Relaxed structures from a DFT study of W on Si's site in free-standing monolayer WSi2N4

They can include metastable forms and reference structures, such as a clean host or a free molecule. Learned potentials proposed many of the starting structures, and made any amorphous part.

A slab (N144Si71W37, charge -2, net moment 2 μB), relaxed in HSE06:
252
Lattice="17.3367 0 0 -8.6683 15.014 0 0 0 23" pbc="T T F"
N 1.445 0.835 7.898
N 4.335 0.834 7.886
N 7.223 0.834 7.884
N 10.116 0.834 7.884
N 13.007 0.835 7.895
N 15.891 0.834 7.896
N 0.001 3.337 7.898
N 2.889 3.337 7.891
N 5.777 3.337 7.883
N 8.67 3.336 7.875
N 11.564 3.335 7.883
N 14.453 3.335 7.9
N -1.441 5.835 7.896
N 1.445 5.84 7.886
N 4.333 5.838 7.883
N 7.224 5.839 7.869
N 10.116 5.839 7.868
N 13.008 5.836 7.883
N -2.887 8.339 7.884
N 0.001 8.339 7.89
N 2.889 8.341 7.884
N 5.779 8.344 7.875
N 8.67 8.344 7.868
N 11.56 8.343 7.873
N -4.335 10.847 7.884
N -1.445 10.844 7.888
N 1.445 10.844 7.887
N 4.336 10.847 7.884
N 7.226 10.85 7.883
N 10.113 10.85 7.883
N -2.891 13.348 7.89
N 0 13.347 7.887
N 2.892 13.348 7.89
N 5.781 13.35 7.895
N -5.781 13.351 7.896
N 8.669 13.352 7.9
Si 0 1.669 8.409
Si 2.891 1.669 8.403
Si 5.777 1.669 8.396
Si 8.669 1.668 8.388
Si 11.561 1.668 8.396
Si 14.451 1.668 8.412
Si -1.44 4.169 8.416
Si 1.446 4.172 8.403
Si 4.333 4.17 8.401
Si 7.223 4.171 8.382
Si 10.116 4.17 8.381
Si 13.008 4.169 8.399
Si -2.885 6.67 8.397
Si 0.003 6.67 8.405
Si 2.889 6.672 8.396
Si 5.779 6.673 8.382
Si 8.67 6.674 8.374
Si 11.561 6.673 8.38
Si -4.332 9.177 8.386
Si -1.443 9.174 8.396
Si 1.445 9.174 8.396
Si 4.334 9.176 8.388
Si 7.225 9.179 8.381
Si 10.114 9.179 8.38
Si -5.779 11.683 8.397
Si -2.89 11.68 8.396
Si 0 11.678 8.395
Si 2.891 11.679 8.395
Si 5.78 11.681 8.396
Si 8.669 11.684 8.399
Si -7.223 14.185 8.416
Si -4.336 14.184 8.405
Si -1.446 14.182 8.396
Si 1.446 14.181 8.395
Si 4.337 14.182 8.405
Si 7.225 14.184 8.412
N -0.009 1.663 10.129
N 2.903 1.664 10.125
N 5.778 1.669 10.121
N 8.669 1.667 10.113
N 11.561 1.667 10.122
N 14.448 1.667 10.139
N -1.442 4.169 10.143
N 1.447 4.186 10.125
N 4.335 4.171 10.126
N 7.225 4.172 10.107
N 10.117 4.171 10.106
N 13.01 4.168 10.126
N -2.885 6.669 10.122
N 0.001 6.667 10.131
N 2.889 6.672 10.121
N 5.781 6.674 10.107
N 8.672 6.675 10.099
N 11.561 6.673 10.105
N -4.331 9.178 10.111
N -1.442 9.174 10.122
N 1.444 9.174 10.122
N 4.333 9.177 10.113
N 7.225 9.179 10.106
N 10.114 9.179 10.105
N -5.781 11.684 10.122
N -2.889 11.681 10.122
N 0 11.678 10.122
N 2.889 11.678 10.122
N 5.779 11.681 10.122
N 8.67 11.686 10.126
N -7.224 14.183 10.143
N -4.339 14.185 10.131
N -1.447 14.181 10.122
N 1.445 14.18 10.122
N 4.337 14.182 10.131
N 7.223 14.182 10.139
W 1.458 2.51 11.344
W 8.672 5.008 11.344
W 7.228 7.509 11.344
W 10.115 7.508 11.344
W 2.888 0.01 11.391
W 5.776 0.004 11.369
W 8.667 0.001 11.362
W 11.556 0 11.369
W 14.448 0.001 11.388
W 4.336 2.504 11.377
W 7.225 2.506 11.355
W 10.112 2.504 11.355
W 13.002 2.501 11.376
W 15.887 2.502 11.388
W -2.886 5.004 11.38
W 0.007 4.999 11.391
W 2.892 5.006 11.377
W 5.783 5.007 11.357
W 11.559 5.006 11.353
W -4.334 7.508 11.352
W -1.442 7.505 11.369
W 1.447 7.503 11.369
W 4.337 7.507 11.355
W -5.778 10.009 11.352
W -2.888 10.01 11.362
W 0.001 10.008 11.366
W 2.889 10.008 11.362
W 5.78 10.008 11.355
W 8.67 10.011 11.353
W -7.222 12.516 11.38
W -4.335 12.515 11.369
W -1.446 12.513 11.366
W 1.444 12.512 11.365
W 4.333 12.511 11.369
W 7.222 12.513 11.376
W 8.665 15.01 11.388
N 0.018 1.679 12.57
N 2.885 1.685 12.62
N 5.79 1.677 12.603
N 8.667 1.674 12.598
N 11.543 1.673 12.603
N 14.438 1.667 12.636
N 1.457 4.159 12.62
N 4.351 4.181 12.62
N 7.238 4.179 12.589
N 10.112 4.177 12.59
N 12.991 4.176 12.607
N -2.902 6.685 12.6
N 0.001 6.674 12.615
N 2.902 6.679 12.603
N 5.793 6.681 12.589
N 8.674 6.676 12.585
N 11.554 6.676 12.589
N -4.337 9.174 12.594
N -1.445 9.176 12.607
N 1.446 9.175 12.607
N 4.338 9.172 12.598
N 7.228 9.171 12.59
N 10.114 9.171 12.589
N -5.775 11.662 12.6
N -2.89 11.677 12.607
N -0.001 11.677 12.607
N 2.887 11.674 12.607
N 5.775 11.663 12.603
N 8.667 11.666 12.607
N -4.333 14.181 12.615
N -1.444 14.182 12.607
N 1.44 14.18 12.607
N 4.326 14.176 12.617
N 7.218 14.173 12.636
N -1.444 4.172 12.653
N -7.223 14.18 12.653
Si 5.754 1.675 14.345
Si 8.653 1.669 14.332
Si 11.531 1.665 14.338
Si 7.244 4.175 14.321
Si 10.112 4.173 14.322
Si 12.987 4.168 14.342
Si 2.883 6.649 14.345
Si -2.905 6.7 14.332
Si 5.793 6.689 14.321
Si 8.673 6.676 14.316
Si 11.555 6.675 14.321
Si -4.334 9.176 14.326
Si -1.439 9.17 14.343
Si 1.444 9.162 14.343
Si 4.326 9.162 14.332
Si 7.225 9.173 14.322
Si 10.113 9.172 14.321
Si -5.764 11.651 14.332
Si -2.892 11.686 14.343
Si -0.004 11.675 14.341
Si 2.881 11.67 14.341
Si 5.762 11.656 14.337
Si 8.658 11.666 14.342
Si -1.457 14.186 14.343
Si 1.434 14.177 14.341
Si 14.432 1.637 14.402
Si 2.738 1.783 14.418
Si 1.469 3.985 14.418
Si -1.496 4.223 14.423
Si 4.393 4.205 14.374
Si 0.026 6.637 14.362
Si -7.205 14.11 14.423
Si -4.352 14.221 14.362
Si 4.324 14.175 14.358
Si 7.189 14.182 14.402
W 0.207 1.789 14.477
N 7.22 0.838 14.834
N 10.087 0.831 14.835
N 12.933 0.826 14.844
N 4.327 0.869 14.823
N 5.836 3.348 14.831
N 8.68 3.34 14.826
N 11.537 3.339 14.832
N 1.471 5.817 14.823
N 7.238 5.848 14.818
N 10.112 5.842 14.821
N 12.989 5.848 14.827
N -1.486 5.912 14.844
N 4.372 5.884 14.831
N 0.003 8.336 14.84
N 2.891 8.337 14.834
N 5.787 8.35 14.826
N 8.671 8.339 14.821
N 11.556 8.34 14.823
N -2.9 8.36 14.835
N -4.324 10.826 14.835
N -1.446 10.843 14.839
N 1.437 10.837 14.839
N 4.319 10.823 14.835
N 7.215 10.825 14.831
N 10.114 10.827 14.827
N -5.737 13.274 14.843
N -0.01 13.343 14.839
N 2.869 13.334 14.842
N 5.737 13.29 14.844
N -2.893 13.351 14.84
N 14.396 3.339 14.862
N 8.645 13.3 14.862
N 15.687 0.716 15.008
N 3.049 3.429 14.998
N 1.647 0.602 15.132
N -0.099 3.629 15.131

A slab (N144Si71W37, charge +1, net moment 1 μB), relaxed in HSE06:
252
Lattice="17.3367 0 0 -8.6683 15.014 0 0 0 23" pbc="T T F"
N 1.444 0.836 7.985
N 4.332 0.835 7.979
N 7.222 0.835 7.974
N 10.114 0.835 7.974
N 13.004 0.835 7.979
N 15.893 0.836 7.985
N 0 3.336 7.982
N 2.889 3.336 7.979
N 5.778 3.336 7.974
N 8.668 3.336 7.97
N 11.559 3.336 7.974
N 14.447 3.336 7.978
N -1.445 5.838 7.975
N 1.444 5.838 7.975
N 4.334 5.838 7.973
N 7.223 5.839 7.968
N 10.113 5.839 7.968
N 13.003 5.838 7.973
N -2.89 8.341 7.971
N 0 8.341 7.973
N 2.889 8.341 7.971
N 5.779 8.341 7.969
N 8.668 8.342 7.968
N 11.557 8.342 7.969
N -4.336 10.845 7.973
N -1.446 10.845 7.973
N 1.445 10.845 7.973
N 4.335 10.845 7.973
N 7.224 10.846 7.974
N 10.112 10.846 7.974
N -5.781 13.349 7.981
N -2.892 13.348 7.976
N 0 13.347 7.974
N 2.891 13.348 7.976
N 5.781 13.349 7.98
N 8.668 13.349 7.981
Si 0 1.67 8.469
Si 2.89 1.669 8.465
Si 5.779 1.669 8.462
Si 8.668 1.669 8.458
Si 11.557 1.669 8.461
Si 14.446 1.669 8.464
Si -1.446 4.172 8.46
Si 1.445 4.172 8.46
Si 4.335 4.171 8.461
Si 7.224 4.171 8.456
Si 10.112 4.171 8.456
Si 13.001 4.171 8.461
Si -2.891 6.674 8.457
Si 0 6.674 8.459
Si 2.89 6.674 8.457
Si 5.78 6.673 8.455
Si 8.668 6.673 8.454
Si 11.557 6.673 8.455
Si -4.335 9.176 8.456
Si -1.445 9.176 8.458
Si 1.445 9.176 8.458
Si 4.335 9.176 8.456
Si 7.224 9.175 8.455
Si 10.112 9.175 8.455
Si -5.78 11.678 8.461
Si -2.89 11.678 8.46
Si 0 11.678 8.459
Si 2.89 11.678 8.46
Si 5.779 11.678 8.46
Si 8.668 11.678 8.462
Si -7.224 14.181 8.466
Si -4.335 14.181 8.465
Si -1.445 14.181 8.461
Si 1.445 14.181 8.46
Si 4.334 14.181 8.464
Si 7.224 14.181 8.466
N 0 1.67 10.21
N 2.89 1.669 10.206
N 5.777 1.669 10.199
N 8.668 1.669 10.194
N 11.559 1.669 10.199
N 14.446 1.669 10.206
N -1.448 4.171 10.2
N 1.448 4.171 10.2
N 4.333 4.168 10.2
N 7.223 4.171 10.193
N 10.113 4.171 10.193
N 13.003 4.169 10.2
N -2.891 6.673 10.195
N 0 6.672 10.197
N 2.89 6.673 10.195
N 5.78 6.672 10.192
N 8.668 6.673 10.191
N 11.556 6.672 10.192
N -4.335 9.176 10.192
N -1.445 9.175 10.195
N 1.445 9.175 10.195
N 4.335 9.176 10.192
N 7.225 9.176 10.192
N 10.112 9.176 10.192
N -5.781 11.68 10.198
N -2.891 11.679 10.197
N 0 11.678 10.196
N 2.89 11.679 10.196
N 5.781 11.679 10.198
N 8.668 11.682 10.2
N -7.228 14.182 10.208
N -4.337 14.182 10.203
N -1.446 14.181 10.197
N 1.445 14.181 10.197
N 4.336 14.182 10.202
N 7.227 14.182 10.207
W 2.891 0 11.449
W 5.78 0 11.441
W 8.668 0 11.437
W 11.556 0 11.441
W 14.445 0 11.448
W 1.458 2.51 11.443
W 4.338 2.502 11.447
W 7.225 2.504 11.435
W 10.111 2.504 11.435
W 12.998 2.502 11.447
W 15.878 2.51 11.443
W 0 5.008 11.439
W 2.894 5.01 11.44
W 5.781 5.006 11.436
W 8.668 5.006 11.434
W 11.555 5.006 11.436
W 14.442 5.01 11.44
W -1.446 7.509 11.437
W 1.446 7.509 11.437
W 4.337 7.508 11.433
W 7.225 7.507 11.433
W 10.112 7.507 11.433
W 12.999 7.509 11.433
W -2.89 10.009 11.436
W 0 10.01 11.437
W 2.89 10.009 11.436
W 5.78 10.007 11.434
W 8.668 10.008 11.436
W 11.557 10.007 11.434
W -7.222 12.509 11.445
W -4.334 12.51 11.44
W -1.445 12.512 11.438
W 1.444 12.512 11.438
W 4.333 12.51 11.44
W 7.222 12.509 11.445
W 8.668 15.007 11.451
N -0.001 1.692 12.684
N 2.891 1.663 12.704
N 5.787 1.67 12.681
N 8.668 1.67 12.677
N 11.549 1.67 12.681
N 14.444 1.663 12.704
N -1.447 4.179 12.685
N 1.447 4.179 12.684
N 4.338 4.174 12.684
N 7.225 4.172 12.677
N 10.111 4.172 12.677
N 12.999 4.174 12.684
N -2.896 6.68 12.678
N 0 6.675 12.682
N 2.895 6.68 12.678
N 5.781 6.674 12.676
N 8.668 6.673 12.676
N 11.555 6.674 12.676
N -4.337 9.174 12.676
N -1.446 9.176 12.679
N 1.446 9.176 12.679
N 4.336 9.174 12.675
N 7.224 9.173 12.676
N 10.112 9.173 12.676
N -5.777 11.669 12.68
N -2.889 11.676 12.68
N 0 11.677 12.68
N 2.889 11.676 12.68
N 5.776 11.669 12.679
N 8.668 11.673 12.683
N -7.218 14.18 12.696
N -4.332 14.178 12.687
N -1.443 14.18 12.681
N 1.443 14.18 12.681
N 4.331 14.178 12.687
N 7.217 14.179 12.694
Si 2.965 1.662 14.439
Si 5.809 1.668 14.414
Si 8.668 1.669 14.412
Si 11.527 1.668 14.414
Si 14.371 1.663 14.438
Si -1.501 4.245 14.408
Si 1.501 4.245 14.407
Si 4.354 4.179 14.417
Si 7.23 4.174 14.412
Si 10.107 4.174 14.412
Si 12.983 4.179 14.417
Si -2.908 6.7 14.411
Si 0 6.698 14.415
Si 2.908 6.7 14.411
Si 5.786 6.675 14.411
Si 8.668 6.672 14.41
Si 11.55 6.675 14.411
Si -4.336 9.174 14.41
Si -1.446 9.182 14.414
Si 1.446 9.182 14.414
Si 4.336 9.174 14.41
Si 7.225 9.167 14.411
Si 10.112 9.167 14.411
Si -5.765 11.648 14.413
Si 5.764 11.647 14.413
Si -2.883 11.672 14.415
Si 0 11.677 14.415
Si 2.883 11.672 14.415
Si 8.668 11.657 14.417
Si -7.18 14.107 14.423
Si 7.18 14.106 14.421
Si -4.311 14.165 14.421
Si -1.437 14.176 14.416
Si 1.437 14.176 14.416
Si 4.311 14.165 14.421
W 0 1.665 14.548
N 4.386 0.822 14.917
N 7.237 0.83 14.907
N 10.099 0.83 14.906
N 12.95 0.822 14.916
N 2.899 3.341 14.915
N 5.788 3.337 14.905
N 8.668 3.337 14.902
N 11.548 3.337 14.905
N 14.438 3.341 14.915
N 0.001 3.509 14.93
N 4.34 5.845 14.903
N 7.226 5.84 14.902
N 10.111 5.84 14.902
N 12.996 5.845 14.904
N -1.463 5.887 14.91
N 1.463 5.887 14.909
N 5.78 8.34 14.901
N 8.668 8.338 14.902
N 11.557 8.34 14.901
N -2.894 8.355 14.905
N 0 8.355 14.906
N 2.893 8.355 14.905
N -4.324 10.832 14.905
N -1.442 10.844 14.905
N 1.441 10.844 14.905
N 4.324 10.832 14.905
N 7.22 10.834 14.904
N 10.116 10.834 14.904
N -5.744 13.303 14.914
N -2.875 13.336 14.909
N 0 13.341 14.906
N 2.875 13.336 14.909
N 5.744 13.303 14.913
N 8.668 13.335 14.91
N 1.603 0.733 15.032
N 15.734 0.733 15.026

A slab (N144Si71W37, net moment 2 μB), relaxed in HSE06:
252
Lattice="17.3367 0 0 -8.6683 15.014 0 0 0 23" pbc="T T F"
N 1.446 0.834 7.969
N 4.333 0.834 7.967
N 7.222 0.834 7.962
N 10.114 0.834 7.962
N 13.004 0.834 7.967
N 15.891 0.834 7.969
N 0 3.338 7.969
N 2.888 3.336 7.97
N 5.777 3.336 7.963
N 8.668 3.337 7.957
N 11.56 3.336 7.963
N 14.449 3.336 7.97
N -1.444 5.838 7.967
N 1.444 5.838 7.967
N 4.333 5.837 7.963
N 7.223 5.839 7.955
N 10.113 5.839 7.955
N 13.004 5.837 7.963
N -2.889 8.34 7.962
N 0 8.34 7.965
N 2.889 8.34 7.962
N 5.779 8.341 7.957
N 8.668 8.342 7.955
N 11.558 8.341 7.957
N -4.335 10.845 7.962
N -1.445 10.843 7.963
N 1.445 10.843 7.963
N 4.335 10.845 7.962
N 7.224 10.846 7.963
N 10.112 10.846 7.963
N -5.779 13.347 7.967
N -2.891 13.347 7.965
N 0 13.346 7.963
N 2.891 13.347 7.965
N 5.779 13.347 7.967
N 8.668 13.348 7.97
Si 8.668 6.673 8.448
Si 0 1.668 8.459
Si 2.89 1.668 8.462
Si 5.778 1.668 8.457
Si 8.668 1.669 8.452
Si 11.558 1.668 8.457
Si 14.447 1.668 8.462
Si -1.445 4.172 8.462
Si 1.444 4.172 8.462
Si 4.333 4.17 8.46
Si 7.223 4.171 8.451
Si 10.113 4.171 8.451
Si 13.003 4.17 8.46
Si -2.889 6.673 8.457
Si 0 6.673 8.462
Si 2.889 6.673 8.457
Si 5.779 6.673 8.451
Si 11.558 6.673 8.451
Si -4.334 9.175 8.452
Si -1.445 9.175 8.456
Si 1.445 9.175 8.456
Si 4.334 9.175 8.452
Si 7.224 9.176 8.451
Si 10.113 9.176 8.451
Si -5.779 11.678 8.457
Si -2.89 11.678 8.456
Si 0 11.678 8.456
Si 2.89 11.678 8.456
Si 5.779 11.678 8.457
Si 8.668 11.679 8.46
Si -7.223 14.18 8.462
Si -4.335 14.18 8.462
Si -1.445 14.18 8.456
Si 1.445 14.18 8.456
Si 4.334 14.18 8.462
Si 7.223 14.18 8.462
N 0 1.668 10.189
N 2.893 1.668 10.198
N 5.777 1.669 10.191
N 8.668 1.668 10.185
N 11.559 1.669 10.191
N 14.443 1.668 10.198
N -1.446 4.174 10.198
N 1.446 4.174 10.198
N 4.331 4.169 10.194
N 7.223 4.172 10.184
N 10.114 4.172 10.184
N 13.005 4.169 10.194
N -2.889 6.672 10.191
N 0 6.67 10.196
N 2.889 6.672 10.191
N 5.779 6.672 10.184
N 8.668 6.673 10.181
N 11.557 6.672 10.184
N -4.334 9.175 10.185
N -1.444 9.175 10.19
N 1.444 9.175 10.19
N 4.334 9.175 10.185
N 7.225 9.176 10.184
N 10.112 9.176 10.184
N -5.78 11.679 10.191
N -2.89 11.678 10.189
N 0 11.678 10.189
N 2.89 11.678 10.19
N 5.78 11.679 10.191
N 8.668 11.681 10.194
N -7.221 14.177 10.198
N -4.337 14.181 10.196
N -1.446 14.18 10.189
N 1.445 14.18 10.19
N 4.336 14.181 10.196
N 7.221 14.177 10.198
W 2.89 0 11.446
W 5.78 0 11.434
W 8.668 0.001 11.43
W 11.556 0 11.434
W 14.447 0 11.446
W 1.458 2.51 11.431
W 4.337 2.502 11.44
W 7.225 2.504 11.426
W 10.111 2.504 11.426
W 12.999 2.502 11.44
W 15.878 2.511 11.431
W -2.891 5.008 11.44
W 0 5.006 11.446
W 2.891 5.008 11.44
W 5.78 5.005 11.428
W 8.668 5.006 11.424
W 11.557 5.005 11.428
W -1.446 7.508 11.434
W 1.445 7.508 11.434
W 4.337 7.508 11.426
W 7.225 7.507 11.424
W 10.112 7.507 11.424
W 13 7.508 11.426
W -2.89 10.009 11.43
W 0 10.01 11.432
W 2.89 10.009 11.43
W 5.78 10.007 11.426
W 8.668 10.008 11.428
W 11.557 10.007 11.426
W -7.222 12.509 11.44
W -4.334 12.511 11.434
W -1.445 12.512 11.432
W 1.445 12.512 11.432
W 4.334 12.511 11.434
W 7.222 12.509 11.44
W 8.668 14.998 11.431
N 0 1.669 12.604
N 2.894 1.666 12.697
N 5.79 1.671 12.672
N 8.668 1.672 12.668
N 11.547 1.671 12.672
N 14.442 1.666 12.697
N -1.445 4.176 12.697
N 1.445 4.176 12.697
N 4.339 4.174 12.677
N 7.226 4.173 12.668
N 10.11 4.173 12.668
N 12.997 4.174 12.677
N -2.897 6.681 12.672
N 0 6.678 12.68
N 2.897 6.681 12.672
N 5.782 6.674 12.668
N 8.668 6.673 12.666
N 11.554 6.674 12.668
N -4.337 9.174 12.668
N -1.446 9.177 12.674
N 1.446 9.177 12.674
N 4.337 9.174 12.668
N 7.224 9.172 12.667
N 10.112 9.172 12.667
N -5.776 11.667 12.672
N -2.889 11.676 12.674
N 0 11.678 12.674
N 2.889 11.676 12.674
N 5.776 11.667 12.672
N 8.668 11.672 12.677
N -7.22 14.177 12.697
N -4.33 14.178 12.68
N -1.443 14.18 12.674
N 1.443 14.18 12.674
N 4.33 14.178 12.68
N 7.219 14.177 12.697
Si 2.949 1.657 14.448
Si 5.807 1.67 14.405
Si 8.668 1.671 14.401
Si 11.529 1.67 14.405
Si 14.388 1.657 14.448
Si -1.465 4.228 14.448
Si 1.464 4.228 14.448
Si 4.343 4.176 14.412
Si 7.227 4.174 14.401
Si 10.109 4.174 14.401
Si 12.994 4.176 14.412
Si -2.905 6.697 14.405
Si 0 6.694 14.417
Si 2.905 6.697 14.405
Si 5.784 6.675 14.401
Si 8.668 6.673 14.4
Si 11.553 6.675 14.401
Si -4.336 9.174 14.401
Si -1.446 9.182 14.408
Si 1.446 9.182 14.408
Si 4.336 9.174 14.401
Si 7.225 9.17 14.401
Si 10.112 9.17 14.401
Si -5.766 11.652 14.405
Si -2.885 11.673 14.408
Si 0 11.678 14.408
Si 2.884 11.674 14.408
Si 5.765 11.652 14.405
Si 8.668 11.668 14.412
Si -7.184 14.134 14.448
Si 7.184 14.134 14.448
Si -4.316 14.17 14.417
Si -1.439 14.178 14.408
Si 1.439 14.178 14.408
Si 4.316 14.17 14.417
W 0 1.669 14.458
N 4.396 0.824 14.908
N 7.24 0.832 14.9
N 10.097 0.832 14.9
N 12.941 0.824 14.908
N 2.902 3.344 14.917
N 5.789 3.339 14.898
N 8.668 3.339 14.894
N 11.547 3.339 14.898
N 14.434 3.344 14.917
N 4.341 5.847 14.898
N 7.226 5.841 14.895
N 10.11 5.841 14.895
N 12.995 5.847 14.898
N -1.467 5.897 14.908
N 1.467 5.897 14.908
N 5.781 8.34 14.894
N 8.668 8.338 14.895
N 11.556 8.34 14.894
N -2.895 8.356 14.9
N 0 8.359 14.904
N 2.895 8.356 14.9
N -4.324 10.831 14.9
N -1.442 10.845 14.902
N 1.442 10.845 14.902
N 4.324 10.831 14.9
N 7.221 10.833 14.898
N 10.116 10.833 14.898
N -5.74 13.297 14.908
N -2.874 13.337 14.904
N 0 13.343 14.902
N 2.874 13.337 14.904
N 5.739 13.297 14.908
N 8.668 13.331 14.917
N 1.637 0.723 15.045
N 15.699 0.723 15.045
N 0 3.559 15.045

A slab (N144Si71W37, charge -1, net moment 1 μB), relaxed in HSE06:
252
Lattice="17.3367 0 0 -8.6683 15.014 0 0 0 23" pbc="T T F"
N 1.446 0.833 7.936
N 4.334 0.834 7.936
N 7.222 0.834 7.932
N 10.114 0.834 7.931
N 13.003 0.833 7.936
N 15.889 0.833 7.934
N 0 3.339 7.936
N 2.888 3.336 7.941
N 5.775 3.336 7.934
N 8.667 3.336 7.925
N 11.56 3.335 7.93
N 14.45 3.335 7.938
N -1.443 5.838 7.935
N 1.444 5.839 7.936
N 4.332 5.836 7.934
N 7.222 5.838 7.922
N 10.113 5.838 7.919
N 13.005 5.836 7.929
N -2.888 8.34 7.928
N 0 8.339 7.935
N 2.889 8.34 7.932
N 5.778 8.341 7.925
N 8.668 8.342 7.919
N 11.558 8.341 7.921
N -4.335 10.845 7.928
N -1.445 10.843 7.932
N 1.445 10.843 7.933
N 4.334 10.844 7.932
N 7.224 10.846 7.93
N 10.112 10.847 7.929
N -5.779 13.348 7.935
N -2.891 13.347 7.935
N -0.001 13.346 7.933
N 2.89 13.346 7.935
N 5.778 13.347 7.936
N 8.668 13.349 7.938
Si 0 1.668 8.432
Si 2.89 1.667 8.44
Si 5.777 1.668 8.437
Si 8.668 1.668 8.429
Si 11.558 1.668 8.435
Si 14.447 1.667 8.439
Si -1.443 4.171 8.441
Si 1.444 4.172 8.441
Si 4.332 4.17 8.442
Si 7.222 4.17 8.427
Si 10.113 4.17 8.424
Si 13.004 4.169 8.436
Si -2.888 6.672 8.432
Si 0.001 6.671 8.441
Si 2.888 6.671 8.437
Si 5.778 6.672 8.427
Si 8.668 6.673 8.419
Si 11.558 6.672 8.422
Si -4.334 9.176 8.425
Si -1.444 9.174 8.433
Si 1.445 9.174 8.435
Si 4.333 9.175 8.43
Si 7.223 9.176 8.424
Si 10.112 9.176 8.422
Si -5.779 11.679 8.432
Si -2.89 11.678 8.433
Si 0 11.678 8.434
Si 2.89 11.678 8.434
Si 5.779 11.679 8.435
Si 8.668 11.68 8.436
Si -7.223 14.181 8.441
Si -4.335 14.181 8.441
Si -1.446 14.181 8.435
Si 1.445 14.18 8.434
Si 4.335 14.18 8.44
Si 7.222 14.18 8.439
N 8.668 6.673 10.148
N -0.004 1.666 10.155
N 2.897 1.666 10.17
N 5.776 1.669 10.166
N 8.668 1.667 10.158
N 11.56 1.667 10.164
N 14.441 1.667 10.17
N -1.447 4.175 10.172
N 1.447 4.178 10.17
N 4.331 4.169 10.172
N 7.222 4.171 10.156
N 10.114 4.17 10.153
N 13.005 4.168 10.165
N -2.888 6.671 10.161
N 0 6.668 10.171
N 2.889 6.67 10.166
N 5.778 6.671 10.156
N 11.557 6.671 10.151
N -4.333 9.176 10.154
N -1.444 9.174 10.162
N 1.444 9.174 10.164
N 4.333 9.175 10.158
N 7.223 9.176 10.153
N 10.111 9.176 10.151
N -5.78 11.68 10.161
N -2.89 11.679 10.162
N 0 11.678 10.163
N 2.889 11.678 10.164
N 5.779 11.68 10.164
N 8.667 11.682 10.165
N -7.221 14.176 10.172
N -4.338 14.183 10.171
N -1.446 14.18 10.164
N 1.445 14.18 10.164
N 4.336 14.181 10.171
N 7.219 14.176 10.17
W 2.888 0.003 11.425
W 5.778 0.002 11.41
W 8.668 0.001 11.405
W 11.557 0 11.409
W 14.449 0.001 11.424
W 1.459 2.511 11.394
W 4.335 2.502 11.421
W 7.224 2.504 11.401
W 10.112 2.504 11.399
W 13.001 2.501 11.416
W 15.876 2.509 11.403
W -2.891 5.007 11.413
W 0.002 5.002 11.426
W 2.889 5.006 11.421
W 5.78 5.005 11.404
W 8.669 5.006 11.393
W 11.557 5.005 11.397
W -1.445 7.507 11.407
W 1.446 7.505 11.41
W 4.336 7.507 11.401
W 7.225 7.507 11.393
W 10.112 7.507 11.391
W 13 7.508 11.394
W -2.89 10.009 11.402
W 0 10.009 11.406
W 2.889 10.009 11.405
W 5.779 10.008 11.399
W 8.668 10.009 11.397
W 11.557 10.007 11.394
W -7.222 12.509 11.413
W -4.335 12.512 11.407
W -1.445 12.512 11.406
W 1.444 12.512 11.406
W 4.334 12.511 11.409
W 7.221 12.512 11.416
W 8.666 14.997 11.403
N -0.006 1.665 12.556
N 5.79 1.673 12.647
N 8.668 1.672 12.642
N 11.547 1.671 12.645
N 7.231 4.175 12.638
N 10.111 4.174 12.637
N 12.994 4.175 12.647
N -2.901 6.684 12.641
N 2.899 6.68 12.647
N 5.786 6.677 12.638
N 8.67 6.674 12.634
N 11.553 6.675 12.634
N -4.338 9.173 12.636
N -1.446 9.176 12.647
N 1.446 9.176 12.648
N 4.337 9.174 12.642
N 7.226 9.172 12.637
N 10.112 9.17 12.634
N -5.776 11.662 12.641
N -2.89 11.676 12.647
N 0 11.678 12.648
N 2.889 11.676 12.648
N 5.776 11.667 12.645
N 8.668 11.668 12.647
N -1.443 14.181 12.648
N 1.443 14.18 12.648
N 2.887 1.673 12.673
N 14.447 1.668 12.675
N -1.45 4.174 12.675
N 1.447 4.166 12.673
N 4.342 4.175 12.662
N -0.001 6.676 12.655
N -7.223 14.174 12.675
N -4.332 14.178 12.655
N 4.33 14.178 12.655
N 7.223 14.181 12.675
W 0.134 1.745 14.399
Si 5.782 1.671 14.385
Si 8.665 1.669 14.376
Si 11.54 1.667 14.38
Si 14.437 1.651 14.443
Si -1.492 4.234 14.438
Si 4.363 4.187 14.408
Si 7.234 4.174 14.372
Si 10.11 4.173 14.37
Si 12.989 4.172 14.383
Si -2.908 6.702 14.373
Si 0.013 6.666 14.397
Si 2.893 6.674 14.385
Si 5.787 6.681 14.372
Si 8.669 6.674 14.366
Si 11.552 6.674 14.367
Si -4.335 9.175 14.369
Si -1.442 9.176 14.382
Si 1.446 9.174 14.384
Si 4.333 9.172 14.376
Si 7.224 9.172 14.37
Si 10.111 9.17 14.367
Si -5.763 11.647 14.373
Si -2.887 11.68 14.382
Si 0 11.678 14.382
Si 2.886 11.675 14.383
Si 5.769 11.663 14.38
Si 8.663 11.666 14.383
Si -7.192 14.108 14.437
Si -4.334 14.194 14.397
Si -1.445 14.182 14.384
Si 1.441 14.179 14.383
Si 4.328 14.177 14.395
Si 7.203 14.18 14.443
Si 2.844 1.705 14.451
Si 1.453 4.111 14.451
N 4.361 0.847 14.872
N 7.232 0.835 14.875
N 10.099 0.833 14.875
N 12.954 0.829 14.881
N 5.811 3.342 14.876
N 8.674 3.339 14.869
N 11.543 3.339 14.872
N 14.412 3.347 14.897
N 7.231 5.843 14.866
N 10.11 5.841 14.865
N 12.99 5.848 14.867
N -1.481 5.912 14.88
N 1.469 5.855 14.872
N 4.355 5.864 14.876
N 0.002 8.348 14.879
N 2.894 8.348 14.875
N 5.783 8.345 14.869
N 8.669 8.338 14.865
N 11.555 8.34 14.864
N -2.898 8.36 14.874
N -4.322 10.826 14.874
N -1.443 10.845 14.877
N 1.442 10.843 14.878
N 4.326 10.832 14.875
N 7.218 10.829 14.872
N 10.115 10.828 14.867
N -5.734 13.278 14.88
N -2.882 13.344 14.878
N -0.002 13.344 14.878
N 2.878 13.339 14.879
N 5.75 13.307 14.881
N 8.66 13.311 14.896
N 2.969 3.382 14.973
N 1.646 0.642 15.08
N 15.732 0.743 15.062
N -0.067 3.606 15.081
